Relaxed structures from a DFT study of these cases:
- the Σ9 (114)[1-10] symmetric tilt grain boundary in bcc Mo; pulled along its normal at 0 K with the lateral lattice held, 36-site bicrystal 4.5 Å across at its narrowest with boundaries 14 Å apart
- a perfect crystal of bcc Mo; pulled normal to (114) at 0 K with the lateral lattice held and no shear, in its smallest cell

They can include metastable forms, forms that only their symmetry keeps from distorting, and reference structures, such as a clean host or a free molecule. Many lattices were held, and may come from another functional. Learned potentials proposed many of the starting structures, and made any amorphous part.

A periodic cell (36 Mo atoms), relaxed in r2SCAN with the lattice held, which leaves a tensile stress of 0.3 GPa along z:
36
Lattice="4.4621 0 0 -2.2311 4.7328 0 0 0 27.332" pbc="T T T"
Mo 1.113 3.697 0.092
Mo 1.114 1.061 0.291
Mo -1.118 3.185 1.474
Mo 3.344 0.62 2.099
Mo 1.113 2.662 2.874
Mo 1.113 0.058 3.569
Mo 3.343 2.131 4.364
Mo 1.113 4.258 5.068
Mo 1.113 1.627 5.831
Mo -1.119 3.742 6.546
Mo 3.343 1.093 7.342
Mo 1.113 3.211 8.053
Mo 1.113 0.582 8.807
Mo -1.118 2.707 9.525
Mo 3.344 0.042 10.314
Mo 1.114 2.17 11.024
Mo -1.117 4.202 11.74
Mo 3.343 1.648 12.411
Mo 1.112 1.037 13.758
Mo 1.109 3.673 13.956
Mo 3.343 1.549 15.14
Mo -1.12 4.114 15.765
Mo 1.112 2.072 16.54
Mo 1.111 4.676 17.235
Mo -1.119 2.603 18.03
Mo 1.112 0.476 18.734
Mo 1.112 3.107 19.497
Mo 3.344 0.992 20.212
Mo -1.119 3.641 21.009
Mo 1.112 1.523 21.719
Mo 1.112 4.151 22.473
Mo 3.343 2.027 23.19
Mo -1.119 4.692 23.98
Mo 1.111 2.564 24.69
Mo 3.342 0.532 25.406
Mo -1.118 3.086 26.077

A periodic cell (36 Mo atoms), relaxed in r2SCAN with the lattice held, which leaves a tensile stress of 10.0 GPa along z:
36
Lattice="4.4621 0 0 -2.2311 4.7328 0 0 0 28.152" pbc="T T T"
Mo 1.111 3.673 0.078
Mo 1.111 1.057 0.461
Mo -1.119 3.182 1.526
Mo 3.344 0.608 2.19
Mo 1.113 2.673 2.976
Mo 1.113 0.061 3.697
Mo 3.344 2.146 4.502
Mo 1.113 4.273 5.223
Mo 1.113 1.645 6.004
Mo -1.119 3.763 6.737
Mo 3.344 1.12 7.551
Mo 1.113 3.239 8.276
Mo 1.113 0.617 9.041
Mo -1.117 2.747 9.789
Mo 3.345 0.087 10.586
Mo 1.115 2.201 11.334
Mo -1.116 4.256 12.024
Mo 3.345 1.683 12.759
Mo 1.114 1.053 14.154
Mo 1.114 3.669 14.541
Mo 3.344 1.544 15.602
Mo -1.119 4.118 16.266
Mo 1.112 2.054 17.052
Mo 1.112 4.665 17.774
Mo -1.119 2.58 18.578
Mo 1.112 0.453 19.3
Mo 1.111 3.081 20.08
Mo 3.344 0.963 20.814
Mo -1.119 3.606 21.627
Mo 1.112 1.486 22.353
Mo 1.112 4.109 23.117
Mo 3.342 1.979 23.866
Mo -1.12 4.639 24.662
Mo 1.11 2.525 25.41
Mo 3.341 0.47 26.101
Mo -1.12 3.043 26.835

A periodic cell (36 Mo atoms), relaxed in r2SCAN with the lattice held, which leaves a tensile stress of 18.0 GPa along z:
36
Lattice="4.4621 0 0 -2.2311 4.7328 0 0 0 28.9719" pbc="T T T"
Mo 1.11 3.638 0.074
Mo 1.112 1.056 0.602
Mo -1.118 3.166 1.584
Mo 3.345 0.59 2.286
Mo 1.115 2.67 3.079
Mo 1.115 0.057 3.83
Mo 3.346 2.154 4.641
Mo 1.115 4.281 5.381
Mo 1.116 1.656 6.177
Mo -1.115 3.777 6.929
Mo 3.347 1.139 7.757
Mo 1.116 3.263 8.498
Mo 1.116 0.646 9.276
Mo -1.114 2.781 10.05
Mo 3.349 0.125 10.859
Mo 1.118 2.233 11.632
Mo -1.112 4.313 12.318
Mo 3.349 1.732 13.101
Mo 1.117 1.101 14.56
Mo 1.116 3.681 15.087
Mo 3.346 1.572 16.07
Mo -1.117 4.148 16.772
Mo 1.114 2.067 17.565
Mo 1.114 4.68 18.317
Mo -1.118 2.583 19.128
Mo 1.113 0.456 19.868
Mo 1.112 3.081 20.663
Mo 3.343 0.961 21.415
Mo -1.119 3.598 22.243
Mo 1.112 1.475 22.985
Mo 1.112 4.092 23.762
Mo 3.342 1.957 24.536
Mo -1.121 4.613 25.345
Mo 1.11 2.506 26.119
Mo 3.34 0.425 26.804
Mo -1.122 3.007 27.587

A periodic cell (36 Mo atoms), relaxed in r2SCAN with the lattice held, which leaves a tensile stress of 24.0 GPa along z:
36
Lattice="4.4621 0 0 -2.2311 4.7328 0 0 0 29.7919" pbc="T T T"
Mo 1.111 3.567 0.077
Mo 1.113 1.043 0.751
Mo -1.117 3.137 1.643
Mo 3.348 0.563 2.385
Mo 1.117 2.653 3.189
Mo 1.117 0.045 3.974
Mo 3.349 2.156 4.783
Mo 1.118 4.285 5.542
Mo 1.119 1.661 6.351
Mo -1.112 3.785 7.122
Mo 3.35 1.153 7.958
Mo 1.119 3.281 8.714
Mo 1.119 0.669 9.505
Mo -1.111 2.809 10.3
Mo 3.352 0.159 11.127
Mo 1.121 2.267 11.916
Mo -1.108 4.373 12.605
Mo 3.352 1.799 13.434
Mo 1.121 1.172 14.972
Mo 1.119 3.695 15.645
Mo 3.348 1.603 16.539
Mo -1.116 4.176 17.281
Mo 1.115 2.086 18.083
Mo 1.115 4.695 18.869
Mo -1.117 2.584 19.679
Mo 1.114 0.456 20.438
Mo 1.113 3.079 21.245
Mo 3.344 0.956 22.017
Mo -1.118 3.587 22.853
Mo 1.113 1.46 23.61
Mo 1.112 4.071 24.4
Mo 3.343 1.931 25.195
Mo -1.12 4.581 26.023
Mo 1.111 2.473 26.812
Mo 3.34 0.368 27.5
Mo -1.12 2.94 28.329

A periodic cell (36 Mo atoms), relaxed in r2SCAN with the lattice held, which leaves a tensile stress of 27.5 GPa along z:
36
Lattice="4.4621 0 0 -2.2311 4.7328 0 0 0 30.6119" pbc="T T T"
Mo 1.116 3.472 0.114
Mo 1.117 1.052 0.96
Mo -1.114 3.114 1.705
Mo 3.35 0.535 2.511
Mo 1.119 2.628 3.314
Mo 1.119 0.023 4.142
Mo 3.351 2.153 4.93
Mo 1.12 4.278 5.714
Mo 1.12 1.66 6.522
Mo -1.111 3.782 7.318
Mo 3.352 1.159 8.146
Mo 1.12 3.287 8.925
Mo 1.121 0.686 9.717
Mo -1.11 2.825 10.53
Mo 3.353 0.181 11.371
Mo 1.122 2.298 12.174
Mo -1.106 4.415 12.853
Mo 3.353 1.887 13.72
Mo 1.123 1.263 15.423
Mo 1.123 3.68 16.273
Mo 3.353 1.619 17.012
Mo -1.111 4.199 17.821
Mo 1.121 2.105 18.623
Mo 1.121 4.711 19.453
Mo -1.111 2.579 20.239
Mo 1.12 0.455 21.025
Mo 1.12 3.073 21.832
Mo 3.351 0.951 22.628
Mo -1.111 3.574 23.456
Mo 1.12 1.446 24.235
Mo 1.119 4.048 25.026
Mo 3.35 1.909 25.84
Mo -1.112 4.553 26.681
Mo 1.118 2.435 27.483
Mo 3.347 0.318 28.164
Mo -1.112 2.848 29.031

A periodic cell (36 Mo atoms), relaxed in PBEsol with the lattice held, which leaves a tensile stress of 0.4 GPa along z:
36
Lattice="4.4291 0 0 -2.2146 4.6978 0 0 0 27.1301" pbc="T T T"
Mo 1.108 3.689 0.089
Mo 1.112 1.055 0.227
Mo -1.106 3.141 1.453
Mo 3.324 0.598 2.095
Mo 1.109 2.617 2.834
Mo 1.11 0.033 3.539
Mo 3.324 2.096 4.321
Mo 1.109 4.204 5.026
Mo 1.109 1.596 5.779
Mo -1.106 3.693 6.492
Mo 3.323 1.066 7.278
Mo 1.108 3.165 7.99
Mo 1.109 0.559 8.736
Mo -1.106 2.665 9.45
Mo 3.323 0.028 10.224
Mo 1.109 2.14 10.947
Mo -1.106 4.149 11.644
Mo 3.321 1.608 12.317
Mo 1.107 1.002 13.655
Mo 1.102 3.635 13.793
Mo 3.32 1.55 15.018
Mo -1.109 4.093 15.66
Mo 1.105 2.073 16.4
Mo 1.105 4.657 17.105
Mo -1.109 2.595 17.887
Mo 1.105 0.487 18.591
Mo 1.105 3.095 19.344
Mo 3.32 0.998 20.057
Mo -1.109 3.625 20.843
Mo 1.106 1.526 21.555
Mo 1.106 4.132 22.302
Mo 3.32 2.026 23.015
Mo -1.109 4.663 23.789
Mo 1.105 2.551 24.511
Mo 3.32 0.542 25.209
Mo -1.107 3.083 25.882

A periodic cell (36 Mo atoms), relaxed in PBEsol with the lattice held, which leaves a tensile stress of 10.4 GPa along z:
36
Lattice="4.4291 0 0 -2.2146 4.6978 0 0 0 27.944" pbc="T T T"
Mo 1.1 3.67 0.073
Mo 1.102 1.057 0.426
Mo -1.115 3.153 1.503
Mo 3.315 0.599 2.177
Mo 1.1 2.645 2.937
Mo 1.1 0.051 3.664
Mo 3.315 2.124 4.457
Mo 1.1 4.233 5.18
Mo 1.1 1.628 5.951
Mo -1.115 3.727 6.682
Mo 3.314 1.105 7.485
Mo 1.1 3.207 8.213
Mo 1.1 0.606 8.97
Mo -1.114 2.717 9.716
Mo 3.315 0.083 10.494
Mo 1.101 2.18 11.256
Mo -1.114 4.211 11.929
Mo 3.314 1.651 12.665
Mo 1.099 1.022 14.045
Mo 1.098 3.636 14.394
Mo 3.313 1.54 15.474
Mo -1.117 4.094 16.149
Mo 1.098 2.049 16.909
Mo 1.098 4.642 17.635
Mo -1.117 2.569 18.428
Mo 1.098 0.46 19.151
Mo 1.098 3.066 19.922
Mo 3.313 0.966 20.653
Mo -1.116 3.588 21.456
Mo 1.099 1.486 22.184
Mo 1.098 4.087 22.941
Mo 3.313 1.976 23.687
Mo -1.116 4.61 24.465
Mo 1.098 2.513 25.227
Mo 3.312 0.481 25.9
Mo -1.115 3.041 26.637

A periodic cell (36 Mo atoms), relaxed in PBEsol with the lattice held, which leaves a tensile stress of 18.7 GPa along z:
36
Lattice="4.4291 0 0 -2.2146 4.6978 0 0 0 28.7579" pbc="T T T"
Mo 1.099 3.627 0.071
Mo 1.1 1.041 0.564
Mo -1.115 3.13 1.562
Mo 3.315 0.573 2.27
Mo 1.101 2.635 3.043
Mo 1.1 0.039 3.795
Mo 3.315 2.122 4.598
Mo 1.1 4.232 5.339
Mo 1.101 1.629 6.125
Mo -1.115 3.732 6.875
Mo 3.315 1.114 7.693
Mo 1.1 3.22 8.437
Mo 1.1 0.624 9.208
Mo -1.114 2.74 9.979
Mo 3.316 0.109 10.77
Mo 1.101 2.198 11.555
Mo -1.112 4.257 12.23
Mo 3.315 1.688 13.011
Mo 1.1 1.059 14.45
Mo 1.099 3.643 14.942
Mo 3.314 1.555 15.94
Mo -1.116 4.113 16.649
Mo 1.098 2.051 17.421
Mo 1.098 4.647 18.174
Mo -1.117 2.563 18.976
Mo 1.098 0.454 19.717
Mo 1.097 3.057 20.504
Mo 3.313 0.954 21.254
Mo -1.117 3.571 22.073
Mo 1.098 1.466 22.816
Mo 1.098 4.061 23.587
Mo 3.312 1.945 24.358
Mo -1.117 4.576 25.149
Mo 1.097 2.488 25.935
Mo 3.31 0.429 26.61
Mo -1.117 2.998 27.39

A periodic cell (36 Mo atoms), relaxed in PBEsol with the lattice held, which leaves a tensile stress of 25.0 GPa along z:
36
Lattice="4.4291 0 0 -2.2146 4.6978 0 0 0 29.5718" pbc="T T T"
Mo 1.094 3.559 0.069
Mo 1.096 1.018 0.699
Mo -1.119 3.1 1.617
Mo 3.311 0.542 2.361
Mo 1.097 2.617 3.148
Mo 1.097 0.025 3.929
Mo 3.313 2.119 4.736
Mo 1.098 4.23 5.494
Mo 1.099 1.627 6.295
Mo -1.116 3.734 7.063
Mo 3.314 1.121 7.893
Mo 1.099 3.232 8.65
Mo 1.099 0.641 9.438
Mo -1.115 2.76 10.228
Mo 3.316 0.132 11.037
Mo 1.102 2.221 11.837
Mo -1.111 4.307 12.524
Mo 3.317 1.743 13.344
Mo 1.102 1.119 14.855
Mo 1.101 3.66 15.483
Mo 3.315 1.578 16.403
Mo -1.115 4.136 17.147
Mo 1.099 2.061 17.934
Mo 1.099 4.654 18.715
Mo -1.116 2.559 19.522
Mo 1.098 0.448 20.28
Mo 1.097 3.051 21.081
Mo 3.311 0.945 21.848
Mo -1.118 3.558 22.679
Mo 1.096 1.447 23.435
Mo 1.096 4.038 24.224
Mo 3.31 1.918 25.013
Mo -1.12 4.546 25.823
Mo 1.094 2.458 26.623
Mo 3.307 0.371 27.31
Mo -1.121 2.935 28.129

A periodic cell (36 Mo atoms), relaxed in PBEsol with the lattice held, which leaves a tensile stress of 29.2 GPa along z:
36
Lattice="4.4291 0 0 -2.2146 4.6978 0 0 0 30.3857" pbc="T T T"
Mo 1.096 3.474 0.088
Mo 1.096 1.014 0.872
Mo -1.117 3.079 1.678
Mo 3.313 0.518 2.471
Mo 1.099 2.598 3.267
Mo 1.099 0.009 4.083
Mo 3.314 2.119 4.881
Mo 1.1 4.229 5.66
Mo 1.1 1.628 6.466
Mo -1.114 3.736 7.254
Mo 3.315 1.129 8.085
Mo 1.101 3.242 8.858
Mo 1.101 0.658 9.657
Mo -1.113 2.779 10.461
Mo 3.317 0.155 11.291
Mo 1.103 2.252 12.099
Mo -1.109 4.361 12.796
Mo 3.317 1.824 13.652
Mo 1.103 1.207 15.281
Mo 1.103 3.666 16.067
Mo 3.317 1.601 16.872
Mo -1.113 4.163 17.665
Mo 1.101 2.083 18.461
Mo 1.101 4.671 19.277
Mo -1.114 2.562 20.074
Mo 1.1 0.452 20.853
Mo 1.1 3.052 21.659
Mo 3.314 0.945 22.448
Mo -1.115 3.552 23.279
Mo 1.099 1.438 24.052
Mo 1.099 4.022 24.85
Mo 3.313 1.902 25.655
Mo -1.117 4.526 26.484
Mo 1.098 2.429 27.293
Mo 3.31 0.32 27.989
Mo -1.116 2.857 28.846

A periodic cell (36 Mo atoms), relaxed in PBEsol with the lattice held, which leaves a tensile stress of 29.8 GPa along z:
36
Lattice="4.4291 0 0 -2.2146 4.6978 0 0 0 30.7926" pbc="T T T"
Mo 1.099 3.416 0.158
Mo 1.098 1.017 1.012
Mo -1.116 3.065 1.728
Mo 3.314 0.497 2.559
Mo 1.1 2.577 3.357
Mo -1.114 4.686 4.187
Mo 3.316 2.109 4.972
Mo 1.101 4.215 5.764
Mo 1.101 1.617 6.567
Mo -1.113 3.723 7.363
Mo 3.316 1.121 8.184
Mo 1.102 3.231 8.97
Mo 1.102 0.652 9.764
Mo -1.112 2.77 10.574
Mo 3.318 0.147 11.407
Mo 1.103 2.25 12.222
Mo -1.109 4.355 12.906
Mo 3.318 1.855 13.768
Mo 1.104 1.266 15.544
Mo 1.105 3.671 16.395
Mo 3.319 1.622 17.119
Mo -1.111 4.189 17.946
Mo 1.103 2.11 18.744
Mo 3.318 0 19.573
Mo -1.112 2.579 20.359
Mo 1.102 0.472 21.15
Mo 1.103 3.071 21.952
Mo 3.317 0.965 22.749
Mo -1.112 3.568 23.571
Mo 1.102 1.457 24.357
Mo 1.101 4.037 25.15
Mo 3.316 1.919 25.959
Mo -1.114 4.542 26.793
Mo 1.1 2.439 27.609
Mo 3.313 0.336 28.29
Mo -1.114 2.831 29.153

A periodic cell (36 Mo atoms), relaxed in RPBE with the lattice held, which leaves a compressive stress of 0.1 GPa along z:
36
Lattice="4.4933 0 0 -2.2466 4.7659 0 0 0 27.5231" pbc="T T T"
Mo 1.122 3.732 0.088
Mo 1.126 1.074 0.293
Mo -1.124 3.2 1.48
Mo 3.369 0.616 2.121
Mo 1.123 2.668 2.886
Mo 1.123 0.047 3.593
Mo 3.369 2.137 4.39
Mo 1.122 4.277 5.1
Mo 1.122 1.629 5.867
Mo -1.125 3.757 6.587
Mo 3.368 1.091 7.387
Mo 1.122 3.221 8.103
Mo 1.122 0.576 8.862
Mo -1.124 2.714 9.585
Mo 3.369 0.033 10.374
Mo 1.123 2.176 11.1
Mo -1.124 4.216 11.807
Mo 3.368 1.639 12.492
Mo 1.122 1.02 13.85
Mo 1.12 3.678 14.053
Mo 3.368 1.553 15.241
Mo -1.125 4.137 15.882
Mo 1.122 2.085 16.648
Mo 1.122 4.706 17.354
Mo -1.125 2.616 18.152
Mo 1.121 0.476 18.861
Mo 1.122 3.124 19.629
Mo 3.369 0.996 20.348
Mo -1.125 3.662 21.148
Mo 1.122 1.532 21.865
Mo 1.121 4.177 22.623
Mo 3.368 2.039 23.346
Mo -1.125 4.719 24.136
Mo 1.121 2.577 24.861
Mo 3.367 0.536 25.568
Mo -1.124 3.114 26.254

A periodic cell (36 Mo atoms), relaxed in RPBE with the lattice held, which leaves a tensile stress of 8.9 GPa along z:
36
Lattice="4.4933 0 0 -2.2466 4.7659 0 0 0 28.3488" pbc="T T T"
Mo 1.12 3.711 0.077
Mo 1.12 1.077 0.459
Mo -1.127 3.199 1.532
Mo 3.367 0.606 2.21
Mo 1.12 2.681 2.988
Mo 1.12 0.051 3.721
Mo 3.367 2.152 4.528
Mo 1.12 4.293 5.256
Mo 1.121 1.648 6.041
Mo -1.127 3.779 6.779
Mo 3.366 1.118 7.596
Mo 1.12 3.25 8.329
Mo 1.12 0.611 9.098
Mo -1.126 2.754 9.853
Mo 3.367 0.078 10.649
Mo 1.121 2.205 11.412
Mo -1.125 4.27 12.098
Mo 3.367 1.673 12.844
Mo 1.12 1.04 14.251
Mo 1.119 3.674 14.64
Mo 3.366 1.551 15.707
Mo -1.128 4.145 16.385
Mo 1.119 2.07 17.164
Mo 1.119 4.7 17.896
Mo -1.128 2.599 18.703
Mo 1.119 0.458 19.432
Mo 1.119 3.103 20.216
Mo 3.366 0.972 20.955
Mo -1.127 3.634 21.772
Mo 1.119 1.501 22.505
Mo 1.119 4.14 23.274
Mo 3.365 1.997 24.028
Mo -1.128 4.673 24.824
Mo 1.117 2.546 25.587
Mo 3.364 0.481 26.274
Mo -1.128 3.077 27.018

A periodic cell (36 Mo atoms), relaxed in RPBE with the lattice held, which leaves a tensile stress of 16.3 GPa along z:
36
Lattice="4.4933 0 0 -2.2466 4.7659 0 0 0 29.1745" pbc="T T T"
Mo 1.12 3.667 0.073
Mo 1.12 1.067 0.595
Mo -1.124 3.178 1.589
Mo 3.37 0.583 2.302
Mo 1.124 2.673 3.091
Mo 1.124 0.041 3.851
Mo 3.372 2.154 4.667
Mo 1.125 4.295 5.414
Mo 1.126 1.652 6.214
Mo -1.122 3.787 6.97
Mo 3.372 1.13 7.804
Mo 1.125 3.267 8.552
Mo 1.126 0.633 9.336
Mo -1.121 2.78 10.114
Mo 3.373 0.106 10.925
Mo 1.127 2.226 11.711
Mo -1.118 4.316 12.397
Mo 3.373 1.713 13.189
Mo 1.126 1.077 14.66
Mo 1.125 3.676 15.185
Mo 3.372 1.566 16.176
Mo -1.122 4.162 16.889
Mo 1.124 2.072 17.678
Mo 1.124 4.704 18.439
Mo -1.124 2.591 19.254
Mo 1.123 0.45 20.002
Mo 1.122 3.093 20.802
Mo 3.369 0.958 21.558
Mo -1.125 3.615 22.391
Mo 1.122 1.477 23.14
Mo 1.122 4.112 23.923
Mo 3.368 1.965 24.702
Mo -1.126 4.638 25.513
Mo 1.12 2.519 26.299
Mo 3.366 0.428 26.985
Mo -1.126 3.032 27.777

A periodic cell (36 Mo atoms), relaxed in RPBE with the lattice held, which leaves a tensile stress of 21.8 GPa along z:
36
Lattice="4.4933 0 0 -2.2466 4.7659 0 0 0 30.0002" pbc="T T T"
Mo 1.118 3.6 0.079
Mo 1.12 1.055 0.743
Mo -1.126 3.151 1.651
Mo 3.369 0.558 2.403
Mo 1.122 2.658 3.205
Mo 1.122 0.029 3.996
Mo 3.37 2.154 4.813
Mo 1.124 4.296 5.579
Mo 1.124 1.654 6.391
Mo -1.122 3.792 7.168
Mo 3.371 1.14 8.011
Mo 1.125 3.282 8.774
Mo 1.125 0.653 9.572
Mo -1.121 2.804 10.37
Mo 3.373 0.134 11.2
Mo 1.127 2.255 12
Mo -1.118 4.372 12.694
Mo 3.373 1.778 13.527
Mo 1.126 1.146 15.08
Mo 1.124 3.691 15.743
Mo 3.37 1.596 16.651
Mo -1.125 4.189 17.402
Mo 1.121 2.089 18.205
Mo 1.121 4.718 18.995
Mo -1.127 2.593 19.812
Mo 1.12 0.451 20.578
Mo 1.12 3.093 21.391
Mo 3.366 0.955 22.167
Mo -1.127 3.607 23.01
Mo 1.12 1.465 23.773
Mo 1.12 4.094 24.572
Mo 3.366 1.943 25.37
Mo -1.128 4.613 26.2
Mo 1.118 2.492 27
Mo 3.363 0.375 27.694
Mo -1.128 2.97 28.527

A periodic cell (36 Mo atoms), relaxed in RPBE with the lattice held, which leaves a tensile stress of 25.0 GPa along z:
36
Lattice="4.4933 0 0 -2.2466 4.7659 0 0 0 30.8259" pbc="T T T"
Mo 1.114 3.516 0.12
Mo 1.114 1.068 0.943
Mo -1.132 3.135 1.715
Mo 3.362 0.537 2.525
Mo 1.116 2.642 3.329
Mo 1.116 0.014 4.16
Mo 3.363 2.158 4.959
Mo 1.117 4.297 5.749
Mo 1.117 1.658 6.561
Mo -1.128 3.795 7.36
Mo 3.365 1.152 8.196
Mo 1.119 3.293 8.982
Mo 1.12 0.673 9.782
Mo -1.126 2.823 10.596
Mo 3.369 0.156 11.443
Mo 1.123 2.286 12.254
Mo -1.122 4.412 12.942
Mo 3.369 1.866 13.81
Mo 1.125 1.242 15.54
Mo 1.126 3.686 16.366
Mo 3.372 1.62 17.13
Mo -1.123 4.219 17.943
Mo 1.124 2.114 18.748
Mo 1.124 4.741 19.58
Mo -1.124 2.596 20.377
Mo 1.122 0.457 21.169
Mo 1.122 3.095 21.981
Mo 3.368 0.958 22.78
Mo -1.126 3.601 23.616
Mo 1.12 1.459 24.401
Mo 1.12 4.079 25.203
Mo 3.365 1.929 26.018
Mo -1.129 4.594 26.862
Mo 1.117 2.465 27.673
Mo 3.361 0.338 28.363
Mo -1.13 2.888 29.231

A periodic cell (36 Mo atoms), relaxed in RPBE with the lattice held, which leaves a tensile stress of 24.8 GPa along z:
36
Lattice="4.4933 0 0 -2.2466 4.7659 0 0 0 31.0323" pbc="T T T"
Mo 1.118 3.469 0.177
Mo 1.117 1.051 1.024
Mo -1.129 3.107 1.74
Mo 3.366 0.502 2.571
Mo 1.119 2.604 3.378
Mo -1.128 4.743 4.212
Mo 3.367 2.127 5.002
Mo 1.12 4.263 5.801
Mo 1.12 1.626 6.609
Mo -1.126 3.76 7.409
Mo 3.368 1.118 8.237
Mo 1.121 3.257 9.032
Mo 1.121 0.64 9.826
Mo -1.125 2.788 10.642
Mo 3.369 0.121 11.488
Mo 1.122 2.254 12.304
Mo -1.123 4.369 12.977
Mo 3.368 1.856 13.843
Mo 1.122 1.276 15.697
Mo 1.124 3.693 16.547
Mo 3.37 1.638 17.258
Mo -1.125 4.244 18.091
Mo 1.121 2.141 18.898
Mo 3.369 0.001 19.733
Mo -1.126 2.617 20.522
Mo 1.121 0.481 21.321
Mo 1.121 3.117 22.13
Mo 3.367 0.983 22.93
Mo -1.126 3.624 23.759
Mo 1.12 1.484 24.552
Mo 1.12 4.102 25.347
Mo 3.367 1.953 26.163
Mo -1.127 4.62 27.009
Mo 1.119 2.487 27.824
Mo 3.365 0.371 28.499
Mo -1.126 2.886 29.364

A periodic cell (1 Mo atom), relaxed in r2SCAN with the lattice held, which leaves a tensile stress of 0.1 GPa along z:
1
Lattice="-2.2311 -0.5259 1.4874 2.2311 -0.5259 1.4874 0 2.6293 -0.7437" pbc="T T T"
Mo 0 0 0

A periodic cell (1 Mo atom), relaxed in r2SCAN with the lattice held, which leaves a tensile stress of 12.7 GPa along z:
1
Lattice="-2.2311 -0.5259 1.532 2.2311 -0.5259 1.532 0 2.6293 -0.766" pbc="T T T"
Mo 0 0 0

A periodic cell (1 Mo atom), relaxed in r2SCAN with the lattice held, which leaves a tensile stress of 22.6 GPa along z:
1
Lattice="-2.2311 -0.5259 1.5766 2.2311 -0.5259 1.5766 0 2.6293 -0.7883" pbc="T T T"
Mo 0 0 0

A periodic cell (1 Mo atom), relaxed in r2SCAN with the lattice held, which leaves a tensile stress of 30.3 GPa along z:
1
Lattice="-2.2311 -0.5259 1.6212 2.2311 -0.5259 1.6212 0 2.6293 -0.8106" pbc="T T T"
Mo 0 0 0
